Relaxed structures from a DFT study of interstitial H near the interface of pseudomorphic Al0.25Ga0.75N on GaN(0001)

They can include metastable forms and reference structures, such as a clean host or a free molecule. Learned potentials proposed many of the starting structures, and made any amorphous part.

A periodic cell (Al20Ga140HN160, charge +1), relaxed in r2SCAN:
321
Lattice="12.7344 0 0 0 11.0283 0 0 0 25.7721" pbc="T T T"
N 3.182 1.838 0.678
N 6.365 1.84 0.718
N 9.548 1.838 0.678
N 12.732 1.839 0.723
N 1.588 4.594 0.723
N 4.775 4.594 0.72
N 7.955 4.594 0.72
N 11.142 4.594 0.723
N 3.182 7.354 0.72
N 6.365 7.352 0.671
N 9.548 7.354 0.72
N 12.732 7.353 0.679
N 1.591 10.107 0.722
N 4.771 10.108 0.717
N 7.959 10.108 0.717
N 11.139 10.107 0.722
Ga 1.595 0.921 1.347
Ga 4.769 0.921 1.344
Ga 7.961 0.921 1.344
Ga 11.135 0.921 1.347
Ga 3.182 3.67 1.346
Ga 9.548 3.67 1.346
Ga 1.585 6.436 1.346
Ga 4.779 6.436 1.344
Ga 7.951 6.436 1.344
Ga 11.145 6.436 1.346
Ga 6.365 9.184 1.34
Ga 12.732 9.184 1.348
Ga 6.365 3.676 1.356
Ga 12.732 3.676 1.358
Ga 3.182 9.19 1.356
Ga 9.548 9.19 1.356
N 1.591 0.92 3.302
N 4.771 0.92 3.299
N 7.959 0.92 3.299
N 11.139 0.92 3.302
N 3.18 3.674 3.301
N 6.365 3.676 3.307
N 9.549 3.674 3.301
N 12.732 3.676 3.309
N 1.587 6.433 3.302
N 4.774 6.434 3.299
N 7.955 6.434 3.299
N 11.142 6.433 3.302
N 3.181 9.19 3.307
N 6.365 9.188 3.295
N 9.549 9.19 3.307
N 12.732 9.188 3.303
Ga 3.181 1.838 3.939
Ga 6.365 1.837 3.932
Ga 9.549 1.838 3.939
Ga 12.732 1.838 3.937
Ga 1.59 4.595 3.936
Ga 4.772 4.595 3.934
Ga 7.958 4.595 3.934
Ga 11.14 4.595 3.936
Ga 3.181 7.351 3.934
Ga 6.365 7.353 3.934
Ga 9.549 7.351 3.934
Ga 12.732 7.351 3.94
Ga 1.589 10.11 3.934
Ga 4.774 10.109 3.931
Ga 7.955 10.109 3.931
Ga 11.14 10.11 3.934
N 3.18 1.839 5.896
N 6.365 1.837 5.887
N 9.55 1.839 5.896
N 12.732 1.839 5.895
N 1.588 4.594 5.895
N 4.771 4.595 5.89
N 7.958 4.595 5.891
N 11.142 4.594 5.895
N 12.732 7.35 5.896
N 3.18 7.351 5.891
N 6.365 7.353 5.888
N 9.55 7.351 5.891
N 1.589 10.111 5.891
N 4.774 10.109 5.887
N 7.956 10.109 5.887
N 11.14 10.111 5.891
Ga 1.587 0.92 6.525
Ga 4.774 0.918 6.518
Ga 7.955 0.918 6.518
Ga 11.142 0.92 6.525
Ga 3.18 3.678 6.525
Ga 6.365 3.675 6.517
Ga 9.55 3.678 6.525
Ga 12.732 3.676 6.528
Ga 1.591 6.431 6.525
Ga 4.774 6.434 6.518
Ga 7.956 6.434 6.518
Ga 11.139 6.431 6.525
Ga 3.182 9.191 6.518
Ga 6.365 9.19 6.519
Ga 9.547 9.191 6.518
Ga 12.732 9.191 6.517
N 1.585 0.921 8.487
N 4.775 0.918 8.474
N 7.954 0.918 8.474
N 11.144 0.921 8.487
N 3.178 3.679 8.487
N 6.365 3.674 8.476
N 9.552 3.679 8.487
N 12.732 3.676 8.495
N 1.591 6.428 8.487
N 4.775 6.434 8.474
N 7.954 6.434 8.474
N 11.139 6.428 8.487
N 3.183 9.191 8.476
N 6.365 9.19 8.476
N 9.547 9.191 8.476
N 12.732 9.19 8.473
Ga 3.186 1.836 9.1
Ga 6.365 1.836 9.107
Ga 9.544 1.836 9.1
Ga 12.732 1.841 9.124
Ga 1.587 4.593 9.124
Ga 4.776 4.599 9.103
Ga 7.954 4.599 9.103
Ga 11.142 4.593 9.124
Ga 3.187 7.353 9.103
Ga 6.365 7.354 9.106
Ga 9.543 7.353 9.103
Ga 12.732 7.355 9.1
Ga 1.589 10.105 9.103
Ga 4.776 10.11 9.107
Ga 7.954 10.11 9.107
Ga 11.14 10.105 9.103
N 3.189 1.834 11.055
N 6.365 1.836 11.066
N 9.541 1.834 11.055
N 12.732 1.843 11.107
N 1.584 4.592 11.107
N 4.776 4.6 11.06
N 7.954 4.6 11.06
N 11.146 4.592 11.107
N 3.189 7.352 11.061
N 6.365 7.353 11.062
N 9.541 7.352 11.061
N 12.732 7.359 11.055
N 1.589 10.104 11.061
N 4.778 10.11 11.066
N 7.952 10.111 11.066
N 11.141 10.104 11.061
Ga 1.61 0.907 11.681
Ga 4.778 0.916 11.702
Ga 7.951 0.916 11.702
Ga 11.12 0.907 11.681
Ga 3.202 3.666 11.681
Ga 6.365 3.675 11.687
Ga 9.528 3.666 11.681
Ga 12.732 3.676 11.734
Ga 4.778 6.435 11.701
Ga 7.952 6.435 11.701
Ga 1.592 6.456 11.681
Ga 11.138 6.456 11.681
Ga 3.188 9.19 11.688
Ga 6.365 9.187 11.704
Ga 9.542 9.19 11.688
Ga 12.732 9.193 11.7
N 1.648 0.913 13.641
N 11.082 0.913 13.641
N 3.214 3.629 13.641
N 9.515 3.629 13.641
N 6.365 3.671 13.637
N 1.567 6.487 13.641
N 11.162 6.488 13.641
N 3.192 9.192 13.638
N 9.538 9.192 13.638
N 4.747 0.935 13.664
N 7.983 0.935 13.664
N 4.806 6.449 13.665
N 7.924 6.449 13.665
N 6.365 9.153 13.666
N 12.732 9.16 13.664
N 12.732 3.676 13.828
Ga 12.732 1.701 14.199
Ga 1.708 4.664 14.2
Ga 11.022 4.664 14.199
Al 3.193 1.831 14.266
Ga 6.365 1.836 14.284
Al 9.537 1.831 14.266
Ga 4.794 4.596 14.285
Ga 7.935 4.596 14.285
Ga 3.2 7.369 14.285
Al 6.365 7.354 14.271
Ga 9.53 7.369 14.285
Al 12.732 7.363 14.266
Ga 1.603 10.089 14.284
Ga 4.78 10.111 14.284
Ga 7.95 10.111 14.284
Ga 11.127 10.089 14.284
Al 12.732 3.676 15.961
N 3.178 1.84 16.16
N 9.553 1.84 16.16
N 12.732 1.837 16.177
N 6.365 1.874 16.24
N 1.59 4.596 16.177
N 4.803 4.575 16.24
N 7.927 4.575 16.24
N 11.14 4.596 16.177
N 12.732 7.348 16.159
N 3.179 7.387 16.24
N 6.365 7.352 16.165
N 9.55 7.387 16.24
N 1.621 10.092 16.239
N 4.742 10.092 16.24
N 7.988 10.092 16.24
N 11.109 10.092 16.239
Ga 1.599 0.925 16.847
Ga 4.768 0.922 16.849
Ga 7.962 0.922 16.849
Ga 11.131 0.925 16.847
Ga 3.18 3.665 16.847
Al 6.365 3.674 16.845
Ga 9.549 3.665 16.847
Ga 1.58 6.438 16.847
Ga 4.78 6.437 16.849
Ga 7.949 6.437 16.849
Ga 11.149 6.438 16.847
Al 3.183 9.191 16.845
Ga 6.365 9.183 16.849
Al 9.546 9.191 16.845
Ga 12.732 9.184 16.848
H 12.731 3.675 17.979
N 6.365 3.675 18.734
N 3.182 9.191 18.734
N 9.547 9.191 18.734
N 1.617 0.938 18.8
N 4.736 0.941 18.803
N 7.993 0.941 18.803
N 11.113 0.938 18.8
N 3.177 3.641 18.8
N 9.553 3.641 18.8
N 1.558 6.447 18.8
N 11.172 6.447 18.8
N 4.806 6.452 18.803
N 7.923 6.452 18.803
N 12.732 9.147 18.802
N 6.365 9.154 18.803
N 12.732 3.676 18.987
Al 3.179 1.839 19.416
Ga 6.365 1.844 19.415
Al 9.55 1.839 19.416
Ga 4.785 4.592 19.415
Ga 7.945 4.592 19.415
Al 12.732 7.348 19.416
Ga 3.186 7.363 19.415
Al 6.365 7.354 19.413
Ga 9.543 7.363 19.415
Ga 1.598 10.099 19.415
Ga 4.768 10.108 19.415
Ga 7.961 10.108 19.415
Ga 11.132 10.098 19.415
Ga 12.732 1.783 19.472
Ga 1.636 4.622 19.471
Ga 11.093 4.622 19.471
N 3.179 1.839 21.302
N 9.552 1.839 21.302
N 12.732 7.349 21.302
N 6.365 7.352 21.299
N 6.365 1.876 21.368
N 12.732 1.864 21.405
N 1.566 4.582 21.405
N 4.806 4.575 21.369
N 7.924 4.575 21.369
N 11.164 4.582 21.405
N 3.181 7.39 21.369
N 9.549 7.39 21.369
N 1.623 10.09 21.369
N 4.74 10.091 21.368
N 7.99 10.091 21.368
N 11.107 10.09 21.369
Ga 1.603 0.917 21.997
Ga 4.767 0.923 21.979
Ga 7.963 0.923 21.979
Ga 11.127 0.916 21.997
Ga 3.19 3.665 21.997
Al 6.365 3.676 21.98
Ga 9.54 3.665 21.997
Al 12.732 3.676 21.998
Ga 1.585 6.446 21.997
Ga 4.78 6.437 21.979
Ga 7.949 6.437 21.979
Ga 11.145 6.446 21.997
Al 3.183 9.19 21.98
Ga 6.365 9.182 21.978
Al 9.547 9.19 21.98
Ga 12.732 9.183 21.981
N 1.627 0.937 23.944
N 4.738 0.939 23.932
N 7.991 0.939 23.932
N 11.102 0.937 23.944
N 3.184 3.634 23.944
N 9.546 3.634 23.944
N 6.365 3.676 23.87
N 12.732 3.676 23.883
N 1.555 6.456 23.944
N 4.808 6.453 23.933
N 7.922 6.452 23.932
N 11.175 6.457 23.944
N 6.365 9.15 23.931
N 3.181 9.19 23.87
N 9.548 9.19 23.87
N 12.732 9.15 23.934
Ga 6.365 1.843 24.539
Ga 12.732 1.84 24.546
Ga 1.587 4.594 24.546
Ga 4.779 4.594 24.543
Ga 7.95 4.593 24.543
Ga 11.143 4.594 24.546
Ga 3.184 7.358 24.543
Al 6.365 7.352 24.546
Ga 9.546 7.358 24.544
Ga 1.594 10.104 24.544
Ga 4.77 10.107 24.538
Ga 7.96 10.107 24.538
Ga 11.135 10.104 24.545
Al 3.184 1.836 24.555
Al 9.546 1.836 24.556
Al 12.732 7.355 24.556

A periodic cell (Al20Ga140HN160, charge +1), relaxed in r2SCAN:
321
Lattice="12.7344 0 0 0 11.0283 0 0 0 25.7721" pbc="T T T"
N 0.002 1.839 0.717
N 3.185 1.837 0.668
N 6.368 1.84 0.715
N 9.552 1.837 0.67
N 1.593 4.594 0.715
N 4.78 4.593 0.711
N 7.96 4.593 0.715
N 11.146 4.593 0.717
N 6.37 7.35 0.667
N 0.003 7.352 0.672
N 3.186 7.353 0.712
N 9.551 7.353 0.717
N 1.595 10.108 0.714
N 4.776 10.107 0.713
N 7.962 10.106 0.717
N 11.142 10.107 0.717
Ga 1.599 0.921 1.344
Ga 4.771 0.92 1.343
Ga 7.965 0.921 1.344
Ga 11.139 0.921 1.346
Ga 3.186 3.669 1.343
Ga 9.553 3.669 1.347
Ga 1.59 6.436 1.345
Ga 4.782 6.435 1.342
Ga 7.954 6.435 1.346
Ga 11.15 6.436 1.345
Ga 0.003 9.184 1.346
Ga 6.368 9.182 1.344
Ga 0.003 3.675 1.357
Ga 6.368 3.675 1.356
Ga 3.185 9.189 1.354
Ga 9.552 9.19 1.358
N 1.594 0.92 3.296
N 4.774 0.92 3.295
N 7.961 0.92 3.296
N 11.141 0.92 3.297
N 0 3.676 3.304
N 3.184 3.674 3.295
N 6.367 3.676 3.303
N 9.551 3.674 3.297
N 1.591 6.434 3.296
N 4.777 6.434 3.294
N 7.957 6.434 3.297
N 11.145 6.434 3.297
N 0 9.188 3.297
N 3.184 9.19 3.302
N 6.367 9.187 3.296
N 9.551 9.19 3.305
Ga 0 1.837 3.935
Ga 3.184 1.838 3.938
Ga 6.367 1.837 3.935
Ga 9.551 1.838 3.939
Ga 1.593 4.596 3.935
Ga 4.775 4.596 3.935
Ga 7.96 4.595 3.936
Ga 11.142 4.596 3.936
Ga 0.001 7.352 3.939
Ga 3.184 7.351 3.934
Ga 6.367 7.352 3.938
Ga 9.551 7.351 3.936
Ga 1.592 10.11 3.935
Ga 4.776 10.109 3.934
Ga 7.958 10.109 3.935
Ga 11.144 10.11 3.936
N -0.001 1.838 5.889
N 3.182 1.839 5.89
N 6.366 1.838 5.889
N 9.55 1.839 5.891
N 1.591 4.596 5.889
N 4.774 4.596 5.888
N 7.958 4.596 5.89
N 11.141 4.596 5.89
N -0.001 7.353 5.891
N 3.183 7.353 5.888
N 6.366 7.353 5.89
N 9.55 7.352 5.889
N 1.591 10.11 5.889
N 4.774 10.11 5.888
N 7.957 10.11 5.889
N 11.142 10.11 5.889
Ga 1.59 0.919 6.524
Ga 4.774 0.919 6.524
Ga 7.957 0.919 6.524
Ga 11.142 0.919 6.525
Ga -0.001 3.677 6.525
Ga 3.182 3.677 6.524
Ga 6.365 3.677 6.524
Ga 9.549 3.677 6.525
Ga 1.591 6.434 6.524
Ga 4.773 6.434 6.524
Ga 7.958 6.434 6.525
Ga 11.141 6.434 6.525
Ga -0.001 9.191 6.524
Ga 3.182 9.191 6.524
Ga 6.365 9.191 6.524
Ga 9.549 9.191 6.524
N 1.589 0.92 8.479
N 4.772 0.92 8.479
N 7.956 0.92 8.48
N 11.14 0.92 8.48
N 3.18 3.677 8.479
N 6.364 3.678 8.482
N 9.548 3.678 8.481
N 12.731 3.678 8.482
N 1.589 6.434 8.479
N 4.772 6.435 8.479
N 7.956 6.434 8.48
N 11.14 6.434 8.48
N 3.18 9.191 8.481
N 6.364 9.192 8.479
N 9.548 9.192 8.481
N 12.732 9.192 8.479
Ga 3.18 1.839 9.111
Ga 6.363 1.838 9.111
Ga 9.548 1.839 9.111
Ga 12.732 1.838 9.113
Ga 1.59 4.598 9.113
Ga 4.77 4.598 9.112
Ga 7.957 4.597 9.113
Ga 11.139 4.597 9.114
Ga 3.181 7.353 9.113
Ga 6.363 7.354 9.109
Ga 9.548 7.353 9.111
Ga 12.732 7.354 9.11
Ga 1.588 10.112 9.113
Ga 4.773 10.111 9.113
Ga 7.955 10.111 9.111
Ga 11.141 10.111 9.112
N 3.179 1.84 11.067
N 6.362 1.836 11.069
N 9.547 1.84 11.069
N 12.731 1.838 11.072
N 1.59 4.599 11.072
N 4.767 4.599 11.07
N 7.956 4.599 11.074
N 11.136 4.599 11.075
N 3.179 7.352 11.072
N 6.361 7.355 11.065
N 9.547 7.353 11.07
N 12.732 7.355 11.066
N 1.586 10.113 11.072
N 4.773 10.113 11.071
N 7.952 10.111 11.07
N 11.142 10.112 11.071
Ga 1.589 0.922 11.705
Ga 4.768 0.921 11.704
Ga 7.954 0.92 11.7
Ga 11.139 0.921 11.702
Ga 3.178 3.676 11.704
Ga 6.359 3.676 11.687
Ga 9.546 3.676 11.702
Ga 12.732 3.677 11.691
Ga 1.587 6.437 11.704
Ga 4.772 6.436 11.704
Ga 7.952 6.44 11.698
Ga 11.141 6.439 11.7
Ga 3.179 9.192 11.694
Ga 6.362 9.191 11.703
Ga 9.547 9.194 11.692
Ga 12.732 9.191 11.704
N 6.355 3.676 13.64
N 12.731 3.678 13.645
N 3.178 9.193 13.645
N 9.546 9.194 13.644
N 1.616 0.94 13.67
N 4.737 0.939 13.668
N 7.981 0.936 13.664
N 11.108 0.938 13.668
N 3.177 3.642 13.669
N 9.543 3.644 13.676
N 1.557 6.454 13.669
N 4.801 6.453 13.668
N 7.922 6.46 13.663
N 11.17 6.458 13.666
N 6.36 9.158 13.667
N 12.731 9.158 13.669
Al 9.543 1.829 14.25
Ga 7.939 4.606 14.247
Al 3.177 1.84 14.267
Ga 6.359 1.837 14.274
Ga 12.73 1.84 14.28
Ga 1.589 4.599 14.278
Ga 4.766 4.598 14.276
Ga 11.146 4.604 14.261
Ga 3.179 7.356 14.279
Al 6.359 7.358 14.263
Ga 9.547 7.358 14.273
Al 12.733 7.357 14.266
Ga 1.588 10.113 14.279
Ga 4.769 10.112 14.278
Ga 7.952 10.109 14.276
Ga 11.139 10.11 14.276
N 3.177 1.84 16.165
N 9.539 1.834 16.154
N 6.361 1.874 16.238
N 12.724 1.88 16.246
N 1.555 4.582 16.242
N 4.799 4.578 16.24
N 7.898 4.595 16.221
N 11.162 4.583 16.235
N 3.18 7.391 16.241
N 6.361 7.356 16.163
N 9.548 7.391 16.238
N 12.732 7.356 16.166
N 1.619 10.096 16.241
N 4.739 10.094 16.239
N 7.985 10.092 16.239
N 11.107 10.093 16.24
Ga 9.507 3.688 16.693
Ga 1.592 0.925 16.842
Ga 4.761 0.922 16.839
Ga 7.952 0.917 16.836
Ga 11.132 0.917 16.834
Al -0.001 3.684 16.83
Ga 3.177 3.669 16.837
Al 6.352 3.673 16.824
Ga 1.585 6.442 16.841
Ga 4.775 6.438 16.838
Ga 11.147 6.447 16.832
Ga 7.947 6.453 16.824
Ga 0 9.189 16.838
Al 3.179 9.193 16.837
Ga 6.359 9.187 16.837
Al 9.546 9.195 16.835
H 10.55 3.135 18.437
N 6.392 3.666 18.724
N 12.718 3.687 18.737
N 3.182 9.191 18.731
N 9.548 9.194 18.731
N 1.619 0.946 18.802
N 4.737 0.936 18.799
N 7.968 0.915 18.8
N 11.097 0.942 18.805
N 3.189 3.636 18.798
N 9.66 3.556 18.752
N 4.813 6.446 18.798
N 7.942 6.445 18.792
N 1.56 6.453 18.802
N 11.183 6.489 18.798
N 6.362 9.142 18.797
N 0.004 9.165 18.798
Ga 0.003 1.841 19.423
Al 3.182 1.836 19.408
Ga 6.354 1.829 19.415
Ga 1.603 4.595 19.409
Ga 4.777 4.591 19.407
Ga 7.884 4.638 19.428
Al 0.02 7.379 19.41
Ga 3.188 7.36 19.408
Al 6.362 7.352 19.405
Ga 9.556 7.377 19.416
Ga 1.603 10.113 19.41
Ga 4.766 10.103 19.409
Ga 7.95 10.084 19.413
Ga 11.142 10.099 19.411
Al 9.508 1.728 19.463
Ga 11.247 4.713 19.491
N 3.185 1.837 21.295
N 9.545 1.825 21.318
N 7.947 4.563 21.345
N 6.376 7.343 21.29
N 0.004 7.354 21.296
N 6.368 1.87 21.366
N 12.733 1.877 21.372
N 1.563 4.574 21.363
N 4.819 4.571 21.359
N 11.184 4.587 21.396
N 3.189 7.387 21.363
N 9.556 7.39 21.367
N 1.628 10.091 21.365
N 4.746 10.086 21.364
N 7.991 10.085 21.367
N 11.111 10.089 21.365
Ga 1.603 0.921 21.98
Ga 4.766 0.917 21.978
Ga 7.952 0.909 21.995
Ga 11.145 0.914 21.99
Al 0.016 3.671 21.992
Ga 3.19 3.665 21.976
Al 6.369 3.665 21.977
Ga 9.562 3.657 21.986
Ga 1.591 6.437 21.977
Ga 4.785 6.434 21.974
Ga 7.96 6.441 21.981
Ga 11.156 6.46 22.003
Ga 0.006 9.185 21.98
Al 3.186 9.188 21.975
Ga 6.366 9.176 21.978
Al 9.552 9.192 21.981
N 1.629 0.939 23.93
N 4.743 0.937 23.928
N 7.993 0.935 23.937
N 11.111 0.937 23.935
N 3.188 3.635 23.926
N 9.555 3.634 23.928
N 0.005 3.675 23.873
N 6.375 3.675 23.86
N 7.929 6.447 23.925
N 1.56 6.452 23.928
N 4.814 6.45 23.925
N 11.181 6.456 23.942
N 0.002 9.15 23.93
N 6.369 9.145 23.928
N 3.186 9.188 23.864
N 9.553 9.188 23.868
Ga 0.004 1.84 24.545
Al 3.186 1.837 24.546
Ga 6.367 1.841 24.541
Ga 1.595 4.593 24.541
Ga 4.784 4.591 24.536
Ga 7.959 4.59 24.543
Ga 11.152 4.592 24.545
Al 6.369 7.349 24.545
Ga 3.187 7.356 24.537
Ga 9.552 7.358 24.546
Ga 1.6 10.106 24.539
Ga 4.773 10.104 24.538
Ga 7.963 10.101 24.543
Ga 11.141 10.103 24.544
Al 9.553 1.834 24.551
Al 0.007 7.354 24.552

A periodic cell (Al20Ga140HN160, charge +1), relaxed in r2SCAN:
321
Lattice="12.7344 0 0 0 11.0283 0 0 0 25.7721" pbc="T T T"
N 0.003 1.841 0.719
N 3.187 1.84 0.669
N 6.37 1.842 0.712
N 9.554 1.841 0.666
N 1.596 4.597 0.72
N 4.782 4.596 0.712
N 7.963 4.595 0.71
N 11.147 4.596 0.717
N 0.006 7.356 0.676
N 3.188 7.356 0.713
N 6.371 7.353 0.668
N 9.553 7.357 0.721
N 1.597 10.111 0.715
N 4.777 10.11 0.712
N 7.964 10.111 0.713
N 11.144 10.111 0.716
Ga 1.602 0.923 1.346
Ga 4.773 0.923 1.343
Ga 7.967 0.924 1.342
Ga 11.139 0.924 1.346
Ga 3.189 3.671 1.345
Ga 9.554 3.671 1.346
Ga 1.592 6.439 1.349
Ga 4.784 6.438 1.343
Ga 7.955 6.437 1.345
Ga 11.151 6.439 1.347
Ga 0.004 9.189 1.348
Ga 6.37 9.185 1.343
Ga 0.004 3.678 1.358
Ga 6.371 3.677 1.354
Ga 3.187 9.192 1.355
Ga 9.553 9.194 1.359
N 1.595 0.921 3.297
N 4.775 0.921 3.294
N 7.962 0.921 3.294
N 11.141 0.921 3.297
N 0.001 3.677 3.304
N 3.185 3.675 3.296
N 6.369 3.677 3.301
N 9.552 3.675 3.296
N 1.592 6.435 3.299
N 4.778 6.435 3.295
N 7.958 6.434 3.296
N 11.146 6.435 3.297
N 0.001 9.19 3.298
N 3.185 9.191 3.302
N 6.368 9.189 3.294
N 9.552 9.191 3.305
Ga 0.001 1.838 3.936
Ga 3.185 1.839 3.938
Ga 6.368 1.838 3.934
Ga 9.551 1.839 3.939
Ga 1.594 4.596 3.936
Ga 4.776 4.596 3.935
Ga 7.961 4.596 3.936
Ga 11.143 4.596 3.936
Ga 0.001 7.353 3.94
Ga 3.185 7.352 3.936
Ga 6.368 7.353 3.938
Ga 9.551 7.352 3.935
Ga 1.593 10.111 3.936
Ga 4.777 10.11 3.934
Ga 7.958 10.111 3.934
Ga 11.144 10.111 3.937
N -0.001 1.838 5.889
N 3.182 1.838 5.89
N 6.366 1.838 5.887
N 9.55 1.838 5.89
N 1.591 4.595 5.889
N 4.774 4.595 5.888
N 7.958 4.595 5.888
N 11.141 4.595 5.889
N -0.001 7.352 5.891
N 3.183 7.352 5.888
N 6.366 7.352 5.889
N 9.55 7.351 5.888
N 1.591 10.109 5.889
N 4.774 10.109 5.887
N 7.957 10.109 5.887
N 11.142 10.109 5.889
Ga 1.59 0.918 6.525
Ga 4.774 0.918 6.523
Ga 7.957 0.918 6.524
Ga 11.142 0.919 6.525
Ga 3.182 3.676 6.524
Ga 6.365 3.676 6.523
Ga 9.549 3.676 6.525
Ga 12.733 3.676 6.525
Ga 1.591 6.433 6.525
Ga 4.774 6.433 6.524
Ga 7.958 6.433 6.524
Ga 11.141 6.433 6.525
Ga -0.001 9.19 6.525
Ga 3.182 9.19 6.524
Ga 6.365 9.19 6.523
Ga 9.549 9.19 6.523
N 1.588 0.918 8.479
N 4.771 0.917 8.477
N 7.955 0.917 8.478
N 11.139 0.918 8.48
N 3.179 3.675 8.479
N 6.363 3.675 8.48
N 9.547 3.675 8.48
N 12.73 3.675 8.482
N 1.588 6.432 8.48
N 4.771 6.432 8.478
N 7.956 6.432 8.479
N 11.139 6.431 8.48
N 3.179 9.189 8.481
N 6.363 9.189 8.477
N 9.548 9.188 8.48
N 12.731 9.189 8.479
Ga 3.179 1.837 9.11
Ga 6.362 1.835 9.109
Ga 9.547 1.836 9.11
Ga 12.731 1.836 9.113
Ga 1.589 4.595 9.114
Ga 4.769 4.595 9.111
Ga 7.956 4.594 9.112
Ga 11.138 4.594 9.114
Ga 3.18 7.35 9.113
Ga 9.548 7.35 9.111
Ga 6.363 7.351 9.108
Ga 12.731 7.351 9.112
Ga 1.587 10.109 9.113
Ga 4.772 10.108 9.112
Ga 7.954 10.107 9.11
Ga 11.14 10.108 9.111
N 3.177 1.836 11.066
N 6.359 1.832 11.065
N 9.545 1.834 11.066
N 12.73 1.835 11.071
N 1.587 4.595 11.073
N 4.765 4.595 11.068
N 7.955 4.594 11.071
N 11.134 4.594 11.074
N 3.178 7.348 11.071
N 6.36 7.35 11.062
N 9.547 7.347 11.07
N 12.729 7.35 11.068
N 1.584 10.109 11.072
N 4.771 10.108 11.069
N 7.951 10.105 11.067
N 11.14 10.107 11.069
Ga 1.587 0.918 11.705
Ga 4.766 0.917 11.702
Ga 7.95 0.914 11.695
Ga 11.138 0.916 11.698
Ga 3.176 3.672 11.704
Ga 6.357 3.672 11.684
Ga 9.544 3.671 11.701
Ga 12.729 3.674 11.695
Ga 1.586 6.432 11.705
Ga 4.771 6.432 11.702
Ga 7.951 6.435 11.697
Ga 11.139 6.432 11.704
Ga 3.178 9.188 11.693
Ga 6.36 9.185 11.701
Ga 9.546 9.188 11.69
Ga 12.73 9.186 11.704
N 6.352 3.67 13.634
N 3.176 9.188 13.644
N 9.545 9.186 13.642
N 1.613 0.937 13.67
N 4.734 0.933 13.666
N 7.975 0.926 13.656
N 11.109 0.93 13.661
N 3.173 3.638 13.669
N 9.539 3.634 13.671
N 12.725 3.675 13.65
N 1.555 6.449 13.67
N 4.799 6.448 13.666
N 11.168 6.448 13.673
N 7.921 6.454 13.661
N 6.357 9.15 13.664
N 12.729 9.152 13.669
Al 9.539 1.817 14.239
Ga 7.936 4.598 14.25
Al 3.175 1.835 14.265
Ga 6.357 1.833 14.271
Ga 12.726 1.836 14.279
Ga 1.585 4.595 14.278
Ga 4.765 4.593 14.273
Ga 11.134 4.592 14.271
Al 6.358 7.35 14.262
Ga 3.179 7.352 14.278
Ga 9.544 7.35 14.274
Al 12.731 7.351 14.266
Ga 1.587 10.109 14.277
Ga 4.768 10.107 14.276
Ga 7.949 10.1 14.272
Ga 11.136 10.104 14.275
N 9.532 1.801 16.131
N 3.174 1.837 16.163
N 6.357 1.869 16.234
N 12.721 1.879 16.249
N 1.548 4.578 16.246
N 4.795 4.575 16.235
N 7.896 4.582 16.211
N 6.362 7.345 16.161
N 3.18 7.388 16.241
N 9.548 7.382 16.242
N 12.731 7.352 16.167
N 1.619 10.096 16.238
N 4.739 10.088 16.237
N 7.981 10.075 16.232
N 11.105 10.088 16.238
N 11.144 4.567 16.254
Ga 9.492 3.637 16.716
Ga 1.59 0.926 16.84
Ga 4.76 0.918 16.837
Ga 7.943 0.899 16.826
Ga 11.125 0.917 16.831
Ga 3.178 3.666 16.829
Al 6.35 3.67 16.827
Al 12.721 3.681 16.828
Ga 1.586 6.44 16.838
Ga 4.776 6.433 16.836
Ga 7.947 6.435 16.829
Ga 11.144 6.437 16.821
Al 3.179 9.192 16.835
Ga 6.357 9.174 16.835
Al 9.544 9.187 16.834
Ga 12.732 9.192 16.83
N 9.386 3.482 18.691
N 0.011 3.695 18.742
N 6.376 3.669 18.725
N 3.181 9.196 18.73
N 9.55 9.19 18.731
N 4.732 0.934 18.797
N 7.946 0.882 18.789
N 11.096 0.945 18.798
N 1.614 0.961 18.802
N 3.202 3.634 18.793
H 10.385 3.635 18.813
N 4.811 6.445 18.798
N 7.941 6.446 18.796
N 1.564 6.461 18.806
N 11.209 6.529 18.796
N 6.355 9.132 18.795
N 0.012 9.196 18.792
Al 9.489 1.716 19.413
Al 3.184 1.838 19.407
Ga 6.352 1.833 19.404
Ga 12.723 1.841 19.424
Ga 1.662 4.603 19.413
Ga 4.795 4.59 19.405
Ga 7.927 4.608 19.414
Al 6.366 7.343 19.404
Al 0.049 7.435 19.407
Ga 3.199 7.369 19.409
Ga 9.544 7.375 19.42
Ga 1.611 10.132 19.408
Ga 4.77 10.103 19.406
Ga 7.942 10.071 19.409
Ga 11.136 10.108 19.408
Ga 11.54 4.877 19.594
N 3.187 1.842 21.295
N 9.55 1.833 21.286
N 6.375 7.348 21.292
N 0.008 7.362 21.294
N 0 1.883 21.373
N 6.369 1.876 21.36
N 1.568 4.58 21.366
N 4.819 4.577 21.361
N 7.942 4.576 21.355
N 11.208 4.603 21.414
N 3.191 7.393 21.364
N 9.557 7.394 21.371
N 1.631 10.098 21.364
N 4.747 10.091 21.363
N 7.992 10.087 21.365
N 11.112 10.094 21.364
Ga 1.607 0.925 21.98
Ga 4.771 0.922 21.975
Ga 7.957 0.917 21.981
Ga 11.138 0.922 21.982
Al 0.035 3.663 22.017
Ga 3.2 3.667 21.981
Al 6.373 3.673 21.973
Ga 9.551 3.661 21.966
Ga 1.597 6.446 21.983
Ga 4.788 6.438 21.975
Ga 7.956 6.441 21.981
Ga 11.153 6.491 22.029
Ga 0.008 9.199 21.982
Al 3.19 9.194 21.976
Ga 6.367 9.179 21.977
Al 9.551 9.199 21.98
N 1.631 0.943 23.93
N 4.745 0.941 23.926
N 7.998 0.942 23.927
N 11.112 0.942 23.929
N 3.191 3.639 23.93
N 9.563 3.639 23.914
N 0.011 3.677 23.886
N 6.377 3.678 23.86
N 1.561 6.457 23.931
N 4.816 6.455 23.926
N 7.931 6.454 23.928
N 0.005 9.155 23.93
N 3.187 9.193 23.864
N 6.371 9.15 23.928
N 9.555 9.193 23.867
N 11.183 6.464 23.954
Ga 0.006 1.839 24.549
Al 3.189 1.84 24.547
Ga 6.37 1.845 24.537
Al 9.555 1.84 24.545
Ga 1.601 4.599 24.549
Ga 4.788 4.596 24.538
Ga 7.963 4.594 24.536
Ga 11.153 4.595 24.547
Ga 3.191 7.361 24.539
Al 6.371 7.354 24.546
Ga 1.603 10.11 24.541
Ga 4.776 10.109 24.537
Ga 7.965 10.109 24.539
Ga 11.142 10.109 24.542
Al 0.012 7.361 24.559
Ga 9.548 7.365 24.552
